Relaxed structures: P63mc ZnO(10-10) on F-43m SiC(110)

4 cells of ZnO(10-10) on 5 of SiC(110), with [1-210] along [1-10]; the film is strained by +4.5% and −4.8% in the plane and +0.5% along its normal. The learned potential PET-MAD placed the film on the substrate, for up to three pairs of terminations. DFT then relaxed up to 6 Å on each side of the interface, with the rest of the substrate held and the rest of the film rigid, and the same atoms of each slab alone.

The interface (60 C, 64 O, 60 Si and 64 Zn atoms), relaxed in r2SCAN+rVV10:
248
Lattice="3.0762 0 0 0 21.7517 0 0 0 53.76" pbc="T T F"
C 3.074 1.129 7.306
C 3.074 5.479 7.306
C 3.074 9.83 7.306
C 3.074 14.18 7.306
C 3.074 18.531 7.306
Si 1.534 1.952 7.543
Si 1.534 6.303 7.543
Si 1.534 10.653 7.543
Si 1.534 15.003 7.543
Si 1.534 19.354 7.543
Si 3.075 0.003 8.775
C 1.536 3.291 8.812
Si 3.075 4.353 8.775
C 1.536 7.641 8.812
Si 3.075 8.703 8.775
C 1.536 11.992 8.812
Si 3.075 13.054 8.775
C 1.536 16.342 8.812
Si 3.075 17.404 8.775
C 1.536 20.692 8.812
C 3.075 1.085 10.357
Si 1.537 2.173 10.383
C 3.075 5.435 10.357
Si 1.537 6.523 10.383
C 3.075 9.785 10.357
Si 1.537 10.873 10.383
C 3.075 14.136 10.357
Si 1.537 15.224 10.383
C 3.075 18.486 10.357
Si 1.537 19.574 10.383
Si 3.075 0.002 11.897
C 1.536 3.267 11.902
Si 3.075 4.353 11.897
C 1.536 7.617 11.902
Si 3.075 8.703 11.897
C 1.536 11.967 11.902
Si 3.075 13.053 11.897
C 1.536 16.318 11.902
Si 3.075 17.404 11.897
C 1.536 20.668 11.902
C 0 1.088 13.436
Si 1.538 2.175 13.436
C 0 5.438 13.436
Si 1.538 6.526 13.436
C 0 9.788 13.436
Si 1.538 10.876 13.436
C 0 14.139 13.436
Si 1.538 15.226 13.436
C 0 18.489 13.436
Si 1.538 19.576 13.436
Si 0 0 14.974
C 1.538 3.263 14.974
Si 0 4.35 14.974
C 1.538 7.613 14.974
Si 0 8.701 14.974
C 1.538 11.963 14.974
Si 0 13.051 14.974
C 1.538 16.314 14.974
Si 0 17.401 14.974
C 1.538 20.664 14.974
C 0 1.088 16.512
Si 1.538 2.175 16.512
C 0 5.438 16.512
Si 1.538 6.526 16.512
C 0 9.788 16.512
Si 1.538 10.876 16.512
C 0 14.139 16.512
Si 1.538 15.226 16.512
C 0 18.489 16.512
Si 1.538 19.576 16.512
Si 0 0 18.05
C 1.538 3.263 18.05
Si 0 4.35 18.05
C 1.538 7.613 18.05
Si 0 8.701 18.05
C 1.538 11.963 18.05
Si 0 13.051 18.05
C 1.538 16.314 18.05
Si 0 17.401 18.05
C 1.538 20.664 18.05
C 3.069 1.082 19.581
Si 1.53 2.16 19.57
C 3.066 5.428 19.598
Si 1.528 6.525 19.598
C 0 9.787 19.604
Si 1.541 10.887 19.61
C 0.01 14.146 19.593
Si 1.549 15.236 19.599
C 0.004 18.5 19.567
Si 1.54 19.574 19.58
C 1.512 3.221 21.105
Si 3.05 4.312 21.124
C 1.522 7.594 21.14
C 1.557 11.981 21.142
C 1.561 16.348 21.114
Si 0.021 17.428 21.109
C 1.533 20.667 21.103
Si 3.064 21.725 21.111
Si 3.068 8.699 21.156
Si 0.024 13.081 21.155
Si 1.478 2.069 22.603
C 0.034 18.575 22.61
C 3.026 1.003 22.682
C 3.027 5.383 22.689
Si 1.499 6.474 22.678
C 0.019 9.809 22.71
Si 1.56 10.911 22.713
C 0.059 14.227 22.681
Si 1.601 15.306 22.701
Si 1.562 19.619 22.671
C 1.407 3.177 24.068
Si 2.942 4.148 24.104
C 1.54 7.576 24.149
Si 3.064 8.606 24.143
C 1.644 16.479 24.129
Si 0.101 17.489 24.101
C 1.59 12.066 24.154
Si 0.037 13.106 24.165
Si 3.055 21.621 24.245
C 1.521 20.647 24.258
Zn 1.515 1.895 25.522
O 3.063 18.306 25.6
O 3.047 0.752 25.73
O 2.781 4.713 25.687
O 2.881 9.287 25.698
O 2.934 13.863 25.69
Zn 2.397 6.726 25.794
Zn 2.444 11.374 25.85
Zn 2.335 16.28 26.032
Zn 1.507 19.517 25.988
Zn 1.202 4.495 26.911
Zn 1.327 14.135 26.89
O 0.9 6.463 27.05
Zn 1.275 9.27 26.96
O 0.912 11.241 27.091
O 0.802 16.092 27.204
O 1.327 19.423 28.299
O 1.284 3.25 28.454
Zn 1.173 17.433 28.569
Zn 1.283 1.307 28.772
O 1.397 8.674 28.758
Zn 1.246 11.998 28.805
O 1.394 13.916 28.79
Zn 1.27 6.749 28.878
Zn 2.853 20.042 29.409
O 2.823 0.452 29.532
Zn 2.819 3.915 29.616
Zn 2.922 14.849 29.614
O 2.787 5.848 29.702
Zn 2.934 9.415 29.692
O 2.774 11.302 29.748
O 2.709 16.821 29.669
Zn 2.837 1.223 31.465
O 2.837 3.21 31.455
Zn 2.837 6.661 31.465
O 2.837 8.648 31.455
Zn 2.837 12.099 31.465
O 2.837 14.086 31.455
Zn 2.837 17.537 31.465
O 2.837 19.524 31.455
Zn 1.299 3.942 32.442
Zn 1.299 9.38 32.442
Zn 1.299 14.818 32.442
Zn 1.299 20.256 32.442
O 1.299 0.491 32.453
O 1.299 5.929 32.453
O 1.299 11.367 32.453
O 1.299 16.805 32.453
Zn 1.299 1.223 34.278
O 1.299 3.21 34.269
Zn 1.299 6.661 34.278
O 1.299 8.648 34.269
Zn 1.299 12.099 34.278
O 1.299 14.086 34.269
Zn 1.299 17.537 34.278
O 1.299 19.524 34.269
O 2.837 0.491 35.266
Zn 2.837 3.942 35.256
O 2.837 5.929 35.266
Zn 2.837 9.38 35.256
O 2.837 11.367 35.266
Zn 2.837 14.818 35.256
O 2.837 16.805 35.266
Zn 2.837 20.256 35.256
Zn 2.837 1.223 37.092
O 2.837 3.21 37.083
Zn 2.837 6.661 37.092
O 2.837 8.648 37.083
Zn 2.837 12.099 37.092
O 2.837 14.086 37.083
Zn 2.837 17.537 37.092
O 2.837 19.524 37.083
O 1.299 0.491 38.08
Zn 1.299 3.942 38.069
O 1.299 5.929 38.08
Zn 1.299 9.38 38.069
O 1.299 11.367 38.08
Zn 1.299 14.818 38.069
O 1.299 16.805 38.08
Zn 1.299 20.256 38.069
Zn 1.299 1.223 39.906
O 1.299 3.21 39.896
Zn 1.299 6.661 39.906
O 1.299 8.648 39.896
Zn 1.299 12.099 39.906
O 1.299 14.086 39.896
Zn 1.299 17.537 39.906
O 1.299 19.524 39.896
O 2.837 0.491 40.894
Zn 2.837 3.942 40.883
O 2.837 5.929 40.894
Zn 2.837 9.38 40.883
O 2.837 11.367 40.894
Zn 2.837 14.818 40.883
O 2.837 16.805 40.894
Zn 2.837 20.256 40.883
Zn 2.838 1.209 42.738
O 2.837 3.195 42.7
Zn 2.838 6.647 42.738
O 2.837 8.633 42.7
Zn 2.838 12.085 42.738
O 2.837 14.07 42.7
Zn 2.838 17.523 42.738
O 2.837 19.508 42.7
Zn 1.299 3.968 43.623
Zn 1.299 9.406 43.623
Zn 1.299 14.844 43.623
Zn 1.299 20.282 43.623
O 1.3 0.49 43.715
O 1.3 5.928 43.715
O 1.3 11.366 43.715
O 1.3 16.804 43.715
O 1.297 3.217 45.502
O 1.297 8.655 45.502
O 1.297 14.093 45.502
O 1.297 19.531 45.502
Zn 1.298 1.248 45.634
Zn 1.298 6.686 45.634
Zn 1.298 12.124 45.634
Zn 1.298 17.562 45.634
Zn 2.833 4.171 46.132
Zn 2.833 9.609 46.132
Zn 2.833 15.047 46.132
Zn 2.833 20.485 46.132
O 2.837 0.523 46.484
O 2.837 5.961 46.484
O 2.837 11.399 46.484
O 2.837 16.837 46.484

The strained slab of P63mc ZnO(10-10) alone (64 O and 64 Zn atoms), relaxed in r2SCAN+rVV10:
128
Lattice="3.0762 0 0 0 21.7517 0 0 0 34.56" pbc="T T F"
O 2.83 3.221 6.967
O 2.83 8.659 6.967
O 2.83 14.097 6.967
O 2.83 19.535 6.967
Zn 2.829 1.428 7.314
Zn 2.829 6.866 7.314
Zn 2.829 12.304 7.314
Zn 2.829 17.742 7.314
Zn 1.292 3.947 7.828
Zn 1.292 9.384 7.828
Zn 1.292 14.822 7.828
Zn 1.292 20.26 7.828
O 1.291 0.477 7.952
O 1.291 5.915 7.952
O 1.291 11.353 7.952
O 1.291 16.791 7.952
O 1.292 3.183 9.742
O 1.292 8.621 9.742
O 1.293 14.059 9.742
O 1.292 19.497 9.742
Zn 1.292 1.226 9.831
Zn 1.292 6.663 9.831
Zn 1.292 12.101 9.831
Zn 1.292 17.539 9.831
Zn 2.831 3.904 10.717
Zn 2.831 9.342 10.717
Zn 2.831 14.78 10.717
Zn 2.831 20.218 10.717
O 2.83 0.451 10.753
O 2.83 5.889 10.753
O 2.83 11.327 10.753
O 2.83 16.765 10.753
Zn 2.83 1.201 12.571
O 2.831 3.188 12.561
Zn 2.83 6.639 12.571
O 2.831 8.626 12.561
Zn 2.83 12.077 12.571
O 2.831 14.064 12.561
Zn 2.83 17.514 12.571
O 2.831 19.502 12.561
Zn 1.293 3.92 13.548
Zn 1.293 9.358 13.548
Zn 1.293 14.796 13.548
Zn 1.293 20.234 13.548
O 1.293 0.469 13.558
O 1.293 5.907 13.558
O 1.293 11.345 13.558
O 1.293 16.783 13.558
Zn 1.292 1.201 15.384
O 1.293 3.188 15.375
Zn 1.292 6.639 15.384
O 1.293 8.626 15.375
Zn 1.292 12.077 15.384
O 1.293 14.064 15.375
Zn 1.292 17.514 15.384
O 1.293 19.502 15.375
O 2.831 0.469 16.372
Zn 2.831 3.92 16.362
O 2.831 5.907 16.372
Zn 2.831 9.358 16.362
O 2.831 11.345 16.372
Zn 2.831 14.796 16.362
O 2.831 16.783 16.372
Zn 2.831 20.234 16.362
Zn 2.83 1.201 18.198
O 2.831 3.188 18.189
Zn 2.83 6.639 18.198
O 2.831 8.626 18.189
Zn 2.83 12.077 18.198
O 2.831 14.064 18.189
Zn 2.83 17.514 18.198
O 2.831 19.502 18.189
O 1.293 0.469 19.186
Zn 1.293 3.92 19.175
O 1.293 5.907 19.186
Zn 1.293 9.358 19.175
O 1.293 11.345 19.186
Zn 1.293 14.796 19.175
O 1.293 16.783 19.186
Zn 1.293 20.234 19.175
Zn 1.292 1.201 21.012
O 1.293 3.188 21.002
Zn 1.292 6.639 21.012
O 1.293 8.626 21.002
Zn 1.292 12.077 21.012
O 1.293 14.064 21.002
Zn 1.292 17.514 21.012
O 1.293 19.502 21.002
O 2.831 0.469 22
Zn 2.831 3.92 21.989
O 2.831 5.907 22
Zn 2.831 9.358 21.989
O 2.831 11.345 22
Zn 2.831 14.796 21.989
O 2.831 16.783 22
Zn 2.831 20.234 21.989
Zn 2.831 1.187 23.844
O 2.831 3.172 23.806
Zn 2.831 6.625 23.844
O 2.831 8.61 23.806
Zn 2.831 12.062 23.844
O 2.831 14.048 23.806
Zn 2.831 17.5 23.844
O 2.831 19.486 23.806
Zn 1.292 3.946 24.73
Zn 1.292 9.384 24.73
Zn 1.292 14.822 24.73
Zn 1.292 20.26 24.73
O 1.293 0.468 24.821
O 1.293 5.906 24.821
O 1.293 11.344 24.821
O 1.293 16.782 24.821
O 1.29 3.195 26.608
O 1.29 8.633 26.608
O 1.29 14.071 26.608
O 1.29 19.509 26.608
Zn 1.292 1.226 26.74
Zn 1.292 6.664 26.74
Zn 1.292 12.102 26.74
Zn 1.292 17.54 26.74
Zn 2.826 4.149 27.238
Zn 2.826 9.587 27.238
Zn 2.826 15.025 27.238
Zn 2.826 20.463 27.238
O 2.83 0.5 27.59
O 2.83 5.938 27.59
O 2.83 11.376 27.59
O 2.83 16.814 27.59
